Relaxed point defects in SrHgS2 (Pnma)

Each is one defect in a periodic cell, named by the atoms that it adds and removes. Nearby atoms may have rearranged, and its site needn't be the most stable one. Unless it was free, the lattice is the bulk crystal's, which may come from another functional.

One interstitial Hg atom (Hg17S32Sr16, charge +2), loosely relaxed in r2SCAN:
65
Lattice="6.9677 -8.1766 0 6.9677 8.1766 0 0 0 14.7138" pbc="T T T"
S 5.309 -5.14 0.332
S 5.349 -1.009 0.261
S 12.359 -1.019 0.313
S 5.301 3.103 0.329
Hg 8.049 -1.034 0.452
Hg 3.223 -1.028 1.451
Hg 3.269 3.057 1.571
Hg 10.244 3.066 1.571
Hg 10.62 -1.019 1.884
Sr 6.725 -7.143 2.194
Sr 6.722 5.096 2.192
Sr 6.44 -3.203 2.366
Sr 6.438 1.156 2.357
S 8.589 -1.022 3.133
S 8.614 -5.083 3.286
S 1.675 -1.027 3.256
S 8.615 3.032 3.277
S 5.134 -1.022 4.102
S 5.108 -5.169 4.17
S 12.089 -1.021 4.203
S 5.111 3.125 4.167
Sr 3.131 -3.066 5.218
Sr 3.132 1.021 5.219
Sr 10.095 -3.092 5.277
Sr 10.092 1.046 5.275
Hg 6.712 -5.144 5.914
Hg 6.669 -1.02 5.923
Hg 6.716 3.103 5.909
Hg 6.71 7.157 5.985
S 8.79 -1.023 7.038
S 8.793 -5.129 7.084
S 1.875 -1.023 7.053
S 8.794 3.083 7.082
S 5.135 -3.059 7.629
S 5.133 1.019 7.627
S 12.095 1.007 7.662
S 5.126 5.129 7.662
Hg 7.224 -3.099 8.79
Hg 7.224 1.059 8.784
Hg 7.17 -7.151 8.884
Hg 7.17 5.107 8.881
Sr 3.773 -1.019 9.458
Sr 10.778 -1.02 9.528
Sr 3.798 3.063 9.493
Sr 10.77 3.074 9.493
S 8.797 -3.09 10.569
S 1.821 1.018 10.597
S 8.797 1.05 10.563
S 8.79 5.116 10.593
S 5.27 -3.12 11.414
S 5.269 1.08 11.407
S 12.258 0.96 11.482
S 5.291 5.175 11.479
Sr 7.218 -1.017 12.084
Sr 7.243 -5.178 12.434
Sr 7.244 3.133 12.426
Sr 7.375 7.154 12.512
Hg 3.714 -3.127 13.193
Hg 3.724 1.079 13.196
Hg 10.756 -3.043 13.307
Hg 10.745 0.989 13.3
S 8.566 1.215 14.347
S 8.578 -3.281 14.359
S 1.681 1.032 14.416
S 8.641 5.092 14.413

One interstitial Hg atom (Hg17S32Sr16, charge +1, atomic moments summing to 0.7 μB), relaxed in r2SCAN:
65
Lattice="6.9677 -8.1766 0 6.9677 8.1766 0 0 0 14.7138" pbc="T T T"
S 5.332 -5.108 0.338
S 5.172 -1.023 0.336
S 12.357 -1.023 0.332
S 5.328 3.061 0.337
Hg 7.924 -1.031 0.449
Hg 3.022 -1.025 1.46
Hg 3.247 3.072 1.525
Hg 10.218 3.054 1.524
Hg 10.546 -1.024 1.823
Sr 6.684 -7.138 2.198
Sr 6.684 5.09 2.197
Sr 6.436 1.1 2.348
Sr 6.434 -3.148 2.353
S 8.606 -5.084 3.27
S 8.653 -1.025 3.266
S 8.607 3.035 3.265
S 1.568 -1.025 3.356
S 5.105 -1.022 4.136
S 5.093 -5.147 4.173
S 12.066 -1.021 4.228
S 5.095 3.102 4.17
Sr 3.101 -3.068 5.211
Sr 3.102 1.023 5.211
Sr 10.088 -3.078 5.261
Sr 10.085 1.032 5.26
Hg 6.715 -5.134 5.897
Hg 6.677 -1.021 5.916
Hg 6.717 3.092 5.893
Hg 6.727 7.158 5.957
S 8.79 -5.118 7.079
S 1.869 -1.022 7.079
S 8.773 -1.023 7.075
S 8.791 3.073 7.076
S 5.125 -3.06 7.649
S 5.121 1.02 7.648
S 12.102 1.026 7.665
S 5.132 5.11 7.666
Hg 7.22 -3.093 8.798
Hg 7.217 1.052 8.795
Hg 7.205 -7.152 8.856
Hg 7.205 5.108 8.853
Sr 3.801 -1.02 9.491
Sr 10.806 -1.02 9.508
Sr 3.834 3.061 9.513
Sr 10.804 3.075 9.512
S 8.814 -3.085 10.557
S 1.856 1.022 10.579
S 8.813 1.045 10.551
S 8.825 5.111 10.576
S 12.323 0.97 11.414
S 5.357 5.165 11.412
S 5.285 -3.103 11.46
S 5.284 1.062 11.457
Sr 7.27 -1.018 12.12
Sr 7.292 -5.166 12.439
Sr 7.293 3.123 12.435
Sr 7.381 7.155 12.49
Hg 10.811 -3.106 13.215
Hg 10.804 1.061 13.213
Hg 3.729 -3.073 13.26
Hg 3.734 1.03 13.263
S 8.714 -3.348 14.326
S 8.704 1.291 14.319
S 1.62 1.017 14.397
S 8.586 5.111 14.395

S in place of one Sr atom (Hg16S33Sr15, charge +2), relaxed in r2SCAN:
64
Lattice="6.9677 -8.1766 0 6.9677 8.1766 0 0 0 14.7138" pbc="T T T"
S 5.164 -1.11 0.216
S 5.168 3.106 0.218
S 5.452 -5.147 0.41
S 12.444 -1.053 0.406
Hg 10.069 -0.996 0.826
Hg 10.045 2.969 0.842
Hg 3.273 -1.014 1.638
Hg 3.296 3.005 1.66
Sr 6.55 -3.027 2.203
Sr 6.548 5.014 2.22
Sr 6.65 -7.176 2.273
S 7.453 0.945 2.792
S 8.681 -0.658 2.995
S 8.64 2.583 2.992
S 8.629 -5.027 3.342
S 1.669 -1.149 3.351
S 5.06 -5.038 4.087
S 12.042 -1.084 4.098
S 5.193 -1.024 4.131
S 5.168 3.109 4.175
Sr 3.181 1.037 5.201
Sr 10.31 1.025 5.337
Sr 10.237 -3.155 5.409
Sr 3.298 -2.946 5.423
Hg 6.646 -5.066 5.866
Hg 6.745 -1.066 5.906
Hg 6.806 3.136 5.856
Hg 6.663 7.104 5.876
S 8.852 -1.022 6.999
S 8.882 3.088 6.989
S 8.702 -5.133 7.104
S 1.758 -0.96 7.097
S 5.159 -3.025 7.738
S 5.023 1.018 7.665
S 12.134 1.032 7.672
S 5.135 5.095 7.738
Hg 7.299 -7.152 8.802
Hg 7.11 1.035 8.785
Hg 7.241 -3.103 8.905
Hg 7.194 5.14 8.931
Sr 10.78 -1.019 9.514
Sr 10.78 3.075 9.506
Sr 3.774 -0.997 9.594
Sr 3.782 3.046 9.596
S 8.741 1.03 10.494
S 8.815 -3.059 10.663
S 1.808 1.027 10.668
S 8.802 5.102 10.653
S 12.343 1.01 11.365
S 5.265 -3.098 11.462
S 5.275 1.013 11.498
S 5.267 5.12 11.471
Sr 7.275 -1.036 12.414
Sr 7.272 3.061 12.43
Sr 7.274 -5.128 12.571
Sr 7.274 7.153 12.57
Hg 10.608 1 12.903
Hg 3.708 1.015 13.297
Hg 10.797 -3.297 13.373
Hg 3.836 -2.896 13.368
S 8.673 0.99 14.269
S 8.598 -2.951 14.464
S 1.612 1 14.458
S 8.615 4.955 14.476

S in place of one Sr atom (Hg16S33Sr15, charge +4), loosely relaxed in r2SCAN:
64
Lattice="6.9677 -8.1766 0 6.9677 8.1766 0 0 0 14.7138" pbc="T T T"
S 5.289 -5.174 0.307
S 12.177 -1.254 0.486
S 5.189 -0.754 0.469
S 5.245 2.593 0.603
S 6.146 0.879 1.12
Hg 2.409 -1.167 1.203
Hg 2.7 2.831 1.278
Hg 9.894 -0.863 1.351
Hg 10.254 3.074 1.621
Sr 6.697 -3.245 2.104
Sr 6.439 -7.234 2.369
Sr 6.504 5.014 2.511
S 8.633 3.069 3.322
S 8.557 -5.147 3.392
S 1.748 -0.982 3.486
S 8.613 -0.999 3.547
S 6.563 -0.703 3.668
S 5.105 -4.982 4.133
S 11.924 -0.994 4.123
S 4.972 3.114 4.202
Sr 2.99 -3.124 5.287
Sr 3.036 1.136 5.304
Sr 10.089 1.118 5.322
Sr 10.132 -3.042 5.453
Hg 6.687 3.081 5.808
Hg 6.701 -5.05 5.89
Hg 6.515 7.19 5.965
Hg 6.361 -0.914 6.193
S 1.723 -1.002 7.051
S 8.759 -0.945 7.136
S 8.691 3.099 7.132
S 8.733 -5.081 7.171
S 5.249 -2.909 7.547
S 5.187 0.99 7.612
S 12.153 1.099 7.637
S 5.161 5.162 7.732
Hg 7.303 -7.136 8.786
Hg 7.407 -2.971 8.751
Hg 7.348 1.057 8.769
Hg 7.297 5.124 8.823
Sr 3.875 -1.007 9.512
Sr 10.824 -0.971 9.49
Sr 10.876 3.089 9.497
Sr 3.902 3.096 9.558
S 8.892 -3.058 10.635
S 1.915 1.023 10.578
S 8.876 1.074 10.611
S 8.885 5.117 10.6
S 5.432 -3.031 11.438
S 12.387 1.029 11.392
S 5.454 0.995 11.485
S 5.399 5.014 11.556
Sr 7.355 -5.108 12.411
Sr 7.501 -1.031 12.407
Sr 7.467 3.032 12.424
Sr 7.32 7.126 12.38
Hg 3.655 0.955 12.973
Hg 3.766 -3.143 13.077
Hg 10.841 1.028 13.17
Hg 10.804 -3.008 13.307
S 1.699 0.965 14.347
S 8.814 0.916 14.434
S 8.727 5.132 14.354
S 8.715 -3.191 14.493

S in place of one Sr atom (Hg16S33Sr15, charge -2), relaxed in r2SCAN:
64
Lattice="6.9677 -8.1766 0 6.9677 8.1766 0 0 0 14.7138" pbc="T T T"
S 5.217 3.2 0.211
S 5.398 -5.002 0.368
S 12.375 -1.005 0.362
S 6.427 -0.343 0.594
Hg 10.231 -1 1.474
Hg 10.271 3.122 1.549
Hg 3.332 3.034 1.616
Hg 2.989 -0.99 1.66
Sr 6.733 -2.853 2.13
Sr 6.605 -7.099 2.213
Sr 6.622 4.991 2.227
S 8.635 -5.11 3.275
S 8.774 -1.084 3.345
S 8.726 3.189 3.337
S 1.5 -0.974 3.445
S 5.042 -1.112 4.118
S 5.177 -5.119 4.189
S 12.103 -0.985 4.222
S 5.09 3.185 4.216
Sr 10.074 1.041 5.136
Sr 3.238 1.034 5.208
Sr 3.176 -3.087 5.266
Sr 10.135 -3.011 5.261
Hg 6.762 -1.023 5.708
Hg 6.801 3.107 5.807
Hg 6.816 -5.134 5.87
Hg 6.757 7.192 5.938
S 8.851 -5.111 7.099
S 1.87 -1.002 7.123
S 8.725 -0.96 7.06
S 8.797 3.032 7.097
S 5.096 -3.062 7.729
S 5.093 1.034 7.729
S 12.069 1.035 7.706
S 5.082 5.149 7.739
Hg 7.228 -7.139 8.825
Hg 7.215 1.018 8.829
Hg 7.189 -3.033 8.865
Hg 7.181 5.124 8.871
Sr 3.842 -1.008 9.58
Sr 10.812 -0.996 9.585
Sr 3.852 3.084 9.586
Sr 10.814 3.081 9.558
S 8.808 -3.033 10.595
S 1.865 1.039 10.588
S 8.797 1.054 10.615
S 8.807 5.11 10.594
S 12.402 1.058 11.38
S 5.339 5.152 11.449
S 5.312 -3.093 11.495
S 5.306 1.053 11.535
Sr 7.335 -5.047 12.557
Sr 7.457 -0.944 12.6
Sr 7.286 3.05 12.612
Sr 7.3 7.178 12.56
Hg 3.63 -3.27 13.174
Hg 3.618 1.127 13.227
Hg 10.871 1.12 13.163
Hg 10.842 -3.159 13.354
S 8.658 -3.031 14.368
S 1.514 1.087 14.388
S 8.906 1.143 14.426
S 8.543 5.118 14.389
S 4.64 -1.117 14.707

S in place of one Sr atom (Hg16S33Sr15, charge -4), relaxed in r2SCAN:
64
Lattice="6.9677 -8.1766 0 6.9677 8.1766 0 0 0 14.7138" pbc="T T T"
S 5.104 -1.248 0.126
S 7.897 1.176 0.205
S 5.364 -5.117 0.435
S 12.627 -1.163 0.507
Hg 10.028 2.289 0.925
Hg 3.293 3.121 1.518
Hg 10.53 -1.146 1.617
Hg 3.293 -1 1.605
S 6.614 1.497 1.747
Sr 6.864 4.518 1.949
Sr 6.727 -7.161 2.235
Sr 6.659 -2.911 2.169
S 8.704 -5.117 3.271
S 8.848 -1.143 3.257
S 1.715 -0.997 3.335
S 9.139 3.247 3.268
S 5.108 3.236 4.127
S 5.309 -5.085 4.22
S 5.184 -1.095 4.196
S 12.203 -0.888 4.27
Sr 10.166 1.106 5.093
Sr 3.271 -3.067 5.219
Sr 10.233 -2.964 5.249
Sr 3.328 1.051 5.182
Hg 7.038 3.136 5.445
Hg 6.886 -1.008 5.789
Hg 6.953 -5.137 5.882
Hg 6.888 7.296 5.936
S 8.803 3.057 7.043
S 8.997 -5.067 7.067
S 1.994 -0.99 7.077
S 8.872 -0.902 7.071
S 5.03 -3.078 7.734
S 5.074 1.031 7.706
S 12.015 1.081 7.699
S 5.064 5.197 7.709
Hg 7.203 1.179 8.77
Hg 7.149 5.116 8.827
Hg 7.087 -3.068 8.894
Hg 7.011 -7.095 9.046
Sr 3.807 3.106 9.535
Sr 3.802 -1.009 9.577
Sr 10.759 -0.947 9.615
Sr 10.785 3.064 9.666
S 8.757 -3.034 10.547
S 1.851 1.052 10.578
S 8.701 1.092 10.634
S 8.75 5.121 10.568
S 12.267 1.062 11.417
S 5.214 5.204 11.409
S 5.26 -3.08 11.462
S 5.267 1.006 11.484
Sr 7.207 3.108 12.481
Sr 7.23 7.169 12.523
Sr 7.134 -5.168 12.617
Sr 7.245 -1.021 12.606
Hg 10.469 -2.909 13.197
Hg 10.381 0.083 13.183
Hg 3.685 1.048 13.277
Hg 3.863 -3.168 13.475
S 8.517 5.044 14.243
S 8.313 -3.109 14.371
S 1.568 0.964 14.392
S 4.858 3.443 14.51

S in place of one Sr atom (Hg16S33Sr15, charge +1, atomic moments summing to 0.7 μB), relaxed in r2SCAN:
64
Lattice="6.9677 -8.1766 0 6.9677 8.1766 0 0 0 14.7138" pbc="T T T"
S 5.183 -1.113 0.221
S 5.186 3.116 0.225
S 5.45 -5.134 0.382
S 12.426 -1.039 0.383
Hg 10.057 -0.988 0.865
Hg 10.05 2.974 0.874
Hg 3.29 -1.01 1.636
Hg 3.302 3.01 1.647
Sr 6.645 -7.17 2.237
Sr 6.546 -3.017 2.179
Sr 6.549 5.025 2.183
S 7.469 0.977 2.8
S 8.684 -0.644 3.023
S 8.667 2.614 3.02
S 8.626 -5.022 3.323
S 1.657 -1.146 3.323
S 5.064 -5.053 4.082
S 12.04 -1.081 4.092
S 5.172 -1.064 4.16
S 5.163 3.123 4.178
Sr 3.192 1.027 5.19
Sr 10.305 1.02 5.335
Sr 10.232 -3.155 5.404
Sr 3.28 -2.965 5.406
Hg 6.813 3.122 5.843
Hg 6.657 -5.065 5.856
Hg 6.78 -1.062 5.873
Hg 6.671 7.104 5.86
S 8.859 -1.019 7.017
S 8.873 3.074 7.007
S 8.713 -5.144 7.089
S 1.762 -0.968 7.085
S 5.139 -3.039 7.734
S 5.018 1.019 7.678
S 12.126 1.028 7.681
S 5.123 5.095 7.737
Hg 7.295 -7.156 8.802
Hg 7.108 1.03 8.796
Hg 7.214 -3.09 8.91
Hg 7.182 5.123 8.929
Sr 10.784 -1.026 9.53
Sr 10.788 3.073 9.526
Sr 3.779 -1.011 9.603
Sr 3.78 3.051 9.604
S 8.741 1.026 10.505
S 8.809 -3.054 10.646
S 8.801 5.093 10.639
S 1.81 1.02 10.664
S 12.345 1.009 11.382
S 5.274 -3.1 11.466
S 5.282 1.013 11.497
S 5.275 5.118 11.473
Sr 7.262 -1.047 12.434
Sr 7.265 3.066 12.441
Sr 7.281 -5.123 12.589
Sr 7.282 7.142 12.591
Hg 10.614 1.004 12.929
Hg 3.711 1.01 13.295
Hg 10.794 -3.298 13.375
Hg 3.827 -2.884 13.37
S 8.669 0.998 14.282
S 8.591 -2.944 14.446
S 1.612 1.003 14.446
S 8.599 4.949 14.452

S in place of one Sr atom (Hg16S33Sr15, charge +3, atomic moments summing to 0.7 μB), relaxed in r2SCAN:
64
Lattice="6.9677 -8.1766 0 6.9677 8.1766 0 0 0 14.7138" pbc="T T T"
S 5.314 -5.136 0.311
S 5.295 2.72 0.41
S 12.143 -1.24 0.482
S 5.223 -0.657 0.483
Hg 2.637 -1.063 1.196
Hg 9.838 -0.795 1.32
S 5.968 1.012 1.348
Hg 2.97 2.969 1.342
Hg 10.278 3.078 1.622
Sr 6.735 -3.241 2.114
Sr 6.483 -7.247 2.308
Sr 6.536 4.996 2.443
S 8.569 -5.203 3.294
S 8.637 3.047 3.301
S 1.771 -1.021 3.438
S 8.657 -1.074 3.552
S 6.593 -0.778 3.737
S 11.976 -1.016 4.116
S 5.126 -5.018 4.154
S 4.996 3.105 4.193
Sr 3.005 -3.158 5.245
Sr 3.052 1.114 5.258
Sr 10.097 1.076 5.294
Sr 10.153 -3.065 5.431
Hg 6.724 3.053 5.773
Hg 6.746 -5.064 5.87
Hg 6.566 7.165 5.944
Hg 6.393 -0.986 6.23
S 1.759 -1.027 7.045
S 8.71 3.073 7.114
S 8.763 -5.112 7.156
S 8.796 -0.98 7.156
S 5.23 -2.955 7.586
S 5.171 0.955 7.598
S 12.124 1.068 7.646
S 5.153 5.14 7.743
Hg 7.334 1.046 8.744
Hg 7.262 -7.152 8.793
Hg 7.372 -3.015 8.786
Hg 7.278 5.098 8.837
Sr 3.838 -1.017 9.512
Sr 10.807 -0.986 9.5
Sr 10.86 3.073 9.512
Sr 3.878 3.076 9.56
S 8.867 -3.074 10.65
S 1.871 1.014 10.578
S 8.839 1.071 10.603
S 8.863 5.103 10.612
S 5.4 0.994 11.443
S 12.362 1.036 11.425
S 5.386 -3.041 11.473
S 5.371 5.041 11.552
Sr 7.448 -1.02 12.412
Sr 7.416 3.033 12.443
Sr 7.307 7.141 12.436
Sr 7.331 -5.104 12.473
Hg 3.63 0.981 12.974
Hg 3.721 -3.144 13.121
Hg 10.755 1.045 13.141
Hg 10.78 -2.924 13.311
S 8.737 0.947 14.395
S 1.697 1 14.374
S 8.691 5.167 14.403
S 8.674 -3.116 14.475

S in place of one Sr atom (Hg16S33Sr15, charge -1, atomic moments summing to 0.7 μB), loosely relaxed in r2SCAN:
64
Lattice="6.9677 -8.1766 0 6.9677 8.1766 0 0 0 14.7138" pbc="T T T"
S 4.707 -1.098 0.007
S 5.212 3.187 0.192
S 5.403 -4.965 0.381
S 12.373 -1.003 0.359
S 6.464 -0.385 0.581
Hg 10.261 -0.996 1.512
Hg 3.352 3.017 1.63
Hg 10.269 3.115 1.551
Hg 2.988 -1 1.654
Sr 6.591 -7.123 2.239
Sr 6.618 4.979 2.24
Sr 6.744 -2.999 2.292
S 8.654 -5.157 3.288
S 8.747 -1.087 3.327
S 8.723 3.173 3.335
S 1.5 -0.999 3.436
S 5.039 -1.124 4.098
S 5.188 -5.113 4.187
S 12.097 -0.977 4.211
S 5.084 3.187 4.214
Sr 10.06 1.044 5.138
Sr 3.246 1.027 5.23
Sr 3.164 -3.091 5.272
Sr 10.139 -3.009 5.275
Hg 6.745 -1.022 5.711
Hg 6.796 3.114 5.804
Hg 6.809 -5.128 5.891
Hg 6.733 7.204 5.947
S 8.849 -5.108 7.112
S 1.852 -1.001 7.125
S 8.712 -0.957 7.06
S 8.787 3.036 7.104
S 5.104 -3.058 7.716
S 5.095 1.035 7.719
S 12.085 1.039 7.699
S 5.087 5.159 7.735
Hg 7.241 -7.127 8.826
Hg 7.232 1.021 8.799
Hg 7.199 -3.026 8.854
Hg 7.185 5.125 8.865
Sr 10.819 3.085 9.536
Sr 3.834 -1.004 9.552
Sr 10.82 -0.989 9.577
Sr 3.851 3.092 9.564
S 8.811 -3.035 10.595
S 1.865 1.048 10.604
S 8.804 1.066 10.6
S 8.8 5.115 10.599
S 12.39 1.064 11.405
S 5.325 -3.082 11.492
S 5.332 1.042 11.529
S 5.306 5.159 11.484
Sr 7.484 -0.952 12.494
Sr 7.323 -5.05 12.57
Sr 7.298 3.082 12.569
Sr 7.295 7.174 12.55
Hg 3.616 -3.275 13.126
Hg 10.826 1.106 13.154
Hg 3.607 1.169 13.152
Hg 10.788 -3.105 13.378
S 8.596 -2.988 14.407
S 1.583 1.054 14.408
S 8.87 1.186 14.43
S 8.581 5.136 14.396

S in place of one Sr atom (Hg16S33Sr15, charge -3, atomic moments summing to 0.6 μB), relaxed in r2SCAN:
64
Lattice="6.9677 -8.1766 0 6.9677 8.1766 0 0 0 14.7138" pbc="T T T"
S 5.137 -1.274 0.13
S 8.011 1.185 0.114
S 5.377 -5.157 0.39
S 12.608 -1.125 0.488
Hg 10.042 2.576 1.115
S 6.558 1.684 1.446
Hg 3.218 3.128 1.507
Hg 10.517 -1.141 1.613
Hg 3.311 -1.019 1.592
Sr 6.864 4.753 2.085
Sr 6.707 -7.156 2.245
Sr 6.654 -2.959 2.171
S 8.811 -1.112 3.226
S 8.665 -5.113 3.285
S 1.712 -1.021 3.309
S 9.018 3.182 3.323
S 5.107 3.22 4.122
S 5.273 -5.105 4.203
S 5.188 -1.088 4.164
S 12.206 -0.937 4.244
Sr 10.161 1.073 5.122
Sr 3.271 -3.073 5.217
Sr 10.204 -2.981 5.239
Sr 3.31 1.045 5.178
Hg 6.921 3.122 5.592
Hg 6.867 -1.016 5.787
Hg 6.904 -5.14 5.889
Hg 6.877 7.266 5.931
S 8.799 3.067 7.044
S 8.962 -5.077 7.057
S 1.986 -1.001 7.068
S 8.854 -0.927 7.073
S 5.052 -3.085 7.72
S 5.082 1.029 7.695
S 12.037 1.066 7.679
S 5.065 5.182 7.717
Hg 7.197 1.133 8.791
Hg 7.16 5.12 8.827
Hg 7.115 -3.064 8.878
Hg 7.03 -7.118 9.035
Sr 3.797 3.094 9.526
Sr 3.811 -1.018 9.56
Sr 10.77 -0.955 9.604
Sr 10.797 3.056 9.649
S 8.767 -3.037 10.556
S 1.861 1.037 10.579
S 8.717 1.081 10.627
S 8.752 5.12 10.577
S 12.274 1.033 11.401
S 5.271 -3.085 11.456
S 5.281 1.012 11.494
S 5.222 5.171 11.461
Sr 7.241 3.108 12.457
Sr 7.247 7.169 12.538
Sr 7.145 -5.183 12.586
Sr 7.266 -1.025 12.587
Hg 10.492 -2.954 13.19
Hg 10.422 0.114 13.215
Hg 3.679 1.008 13.25
Hg 3.837 -3.146 13.424
S 8.528 5.013 14.294
S 8.385 -3.131 14.374
S 1.597 0.977 14.411
S 4.964 3.406 14.663

S in place of one Sr atom (Hg16S33Sr15, charge -5, atomic moments summing to 0.6 μB), relaxed in r2SCAN:
64
Lattice="6.9677 -8.1766 0 6.9677 8.1766 0 0 0 14.7138" pbc="T T T"
S 7.782 1.186 0.042
S 5.046 -1.252 0.08
S 5.494 -5.027 0.37
S 12.688 -1.305 0.516
Hg 10.223 1.81 1.34
Hg 3.21 3.15 1.467
Hg 3.24 -1.004 1.564
Hg 10.581 -1.068 1.674
S 6.569 1.398 1.656
Sr 6.862 4.374 1.832
Sr 6.665 -2.87 2.129
Sr 6.651 -7.164 2.175
S 8.656 -5.12 3.249
S 8.845 -1.207 3.32
S 1.71 -0.949 3.336
S 9.041 3.275 3.361
S 5.084 3.242 4.101
S 5.28 -5.062 4.218
S 5.177 -1.087 4.194
S 12.194 -0.857 4.316
Sr 10.145 1.114 5.09
Sr 3.259 -3.042 5.231
Sr 3.323 1.064 5.154
Sr 10.244 -2.964 5.258
Hg 7.043 3.175 5.398
Hg 6.896 -1.017 5.773
Hg 6.938 -5.109 5.866
Hg 6.916 7.315 5.932
S 8.984 -5.07 7.049
S 2.015 -0.969 7.078
S 8.861 -0.891 7.087
S 8.767 3.073 7.067
S 5.036 -3.071 7.733
S 5.073 1.041 7.702
S 11.987 1.104 7.715
S 5.047 5.223 7.721
Hg 7.227 1.197 8.74
Hg 7.147 5.122 8.813
Hg 7.064 -3.057 8.94
Hg 6.985 -7.081 9.061
Sr 3.806 3.118 9.522
Sr 3.814 -1.008 9.588
Sr 10.763 -0.922 9.648
Sr 10.796 3.093 9.694
S 8.771 -3.021 10.553
S 1.86 1.061 10.55
S 8.708 1.104 10.635
S 8.75 5.14 10.551
S 5.26 1.024 11.425
S 12.288 1.099 11.422
S 5.235 5.233 11.401
S 5.231 -3.07 11.479
Sr 7.204 3.134 12.445
Sr 7.25 7.193 12.543
Sr 7.181 -5.117 12.608
Sr 7.208 -0.99 12.603
Hg 10.53 -2.8 13.215
Hg 10.383 0.167 13.255
Hg 3.713 1.015 13.262
Hg 3.955 -3.442 13.648
S 8.541 5.053 14.191
S 8.37 -3.047 14.357
S 1.582 0.99 14.379
S 4.808 3.383 14.469

S in place of one Hg atom (Hg15S33Sr16, charge +4), relaxed in r2SCAN:
64
Lattice="6.9677 -8.1766 0 6.9677 8.1766 0 0 0 14.7138" pbc="T T T"
S 5.388 -5.106 0.307
S 12.195 -1.1 0.428
S 5.219 -0.961 0.462
S 4.634 3.052 0.605
S 2.642 3.047 0.777
Hg 10.297 3.07 1.486
Hg 3.204 -1.066 1.719
Hg 10.194 -0.983 1.711
Sr 6.499 -7.156 2.257
Sr 6.513 -3.074 2.272
Sr 6.641 0.99 2.404
Sr 6.633 5.142 2.398
S 8.905 -5.123 2.65
S 8.66 3.068 3.178
S 8.541 -1.106 3.342
S 1.556 -0.939 3.352
S 5.205 -5.111 4.087
S 5.079 3.068 4.081
S 5.139 -1.075 4.154
S 12.103 -0.966 4.157
Sr 3.139 -3.08 5.242
Sr 10.107 1.04 5.242
Sr 10.238 -2.982 5.344
Sr 3.27 0.942 5.344
Hg 6.666 3.075 5.847
Hg 6.765 -5.113 5.862
Hg 6.69 -1.106 5.97
Hg 6.691 7.245 5.97
S 8.862 -5.107 6.96
S 8.759 3.07 7.023
S 1.833 -1.049 7.104
S 8.8 -0.989 7.103
S 5.207 -3.077 7.65
S 5.148 1.034 7.661
S 12.177 1.048 7.65
S 5.15 5.106 7.659
Hg 7.303 1.064 8.705
Hg 7.296 5.081 8.719
Hg 7.206 -7.147 8.943
Hg 7.213 -3.072 8.929
Sr 3.813 -1.004 9.46
Sr 10.791 -1.029 9.458
Sr 3.742 3.07 9.459
Sr 10.846 3.075 9.479
S 8.877 1.06 10.494
S 8.87 5.087 10.506
S 8.803 -3.077 10.686
S 1.826 1.034 10.698
S 5.287 1.124 11.291
S 5.292 5.02 11.303
S 5.247 -3.002 11.583
S 12.208 0.969 11.589
Sr 7.325 -0.903 12.127
Sr 7.303 7.04 12.172
Sr 7.438 3.068 12.264
Sr 7.172 -5.109 12.416
Hg 3.518 -3.054 13.198
Hg 10.476 1.005 13.201
Hg 11.352 -2.676 13.424
Hg 4.484 0.574 13.428
S 8.377 0.867 14.338
S 8.395 5.247 14.348
S 8.897 -3.452 14.563
S 1.926 1.391 14.557

S in place of one Hg atom (Hg15S33Sr16, charge +2), relaxed in r2SCAN:
64
Lattice="6.9677 -8.1766 0 6.9677 8.1766 0 0 0 14.7138" pbc="T T T"
S 5.375 -5.112 0.305
S 12.338 -1.167 0.342
S 5.369 -0.879 0.342
S 4.683 3.046 0.823
S 2.724 3.058 1.015
Hg 10.295 -1.101 1.544
Hg 10.262 3.064 1.467
Hg 3.332 -0.948 1.551
Sr 6.569 -7.206 2.139
Sr 6.578 -3.019 2.133
Sr 6.742 0.96 2.343
Sr 6.74 5.169 2.34
S 8.961 -5.129 2.881
S 8.704 3.066 3.248
S 8.688 -1.132 3.265
S 1.717 -0.919 3.266
S 5.277 -5.11 4.056
S 5.225 -1.068 4.141
S 12.191 -0.979 4.142
S 5.2 3.066 4.136
Sr 3.223 -3.088 5.212
Sr 10.191 1.042 5.213
Sr 10.303 -3 5.305
Sr 3.335 0.953 5.303
Hg 6.845 -5.11 5.814
Hg 6.817 -1.087 5.894
Hg 6.78 3.067 5.894
Hg 6.817 7.22 5.894
S 8.916 -5.113 6.949
S 1.907 -1.057 7.073
S 8.875 -0.987 7.073
S 8.859 3.066 7.052
S 5.134 -3.077 7.649
S 5.136 1.019 7.695
S 12.103 1.036 7.651
S 5.135 5.115 7.695
Hg 7.228 1.012 8.822
Hg 7.226 5.12 8.824
Hg 7.157 -7.15 8.88
Hg 7.156 -3.07 8.878
Sr 3.801 -1.02 9.513
Sr 10.771 -1.022 9.514
Sr 3.783 3.068 9.504
Sr 10.775 3.068 9.501
S 8.759 -3.067 10.599
S 1.79 1.025 10.606
S 8.795 1.019 10.591
S 8.795 5.116 10.591
S 5.247 -3.032 11.518
S 12.216 0.991 11.521
S 5.288 1.081 11.481
S 5.284 5.053 11.486
Sr 7.404 3.07 12.4
Sr 7.206 -5.104 12.491
Sr 7.227 -0.96 12.497
Sr 7.223 7.091 12.499
Hg 10.577 -2.976 13.113
Hg 3.617 0.931 13.11
Hg 3.611 -3.063 13.226
Hg 10.578 1.023 13.227
S 8.545 -2.97 14.352
S 1.592 0.943 14.364
S 8.514 1.054 14.42
S 8.516 5.088 14.421
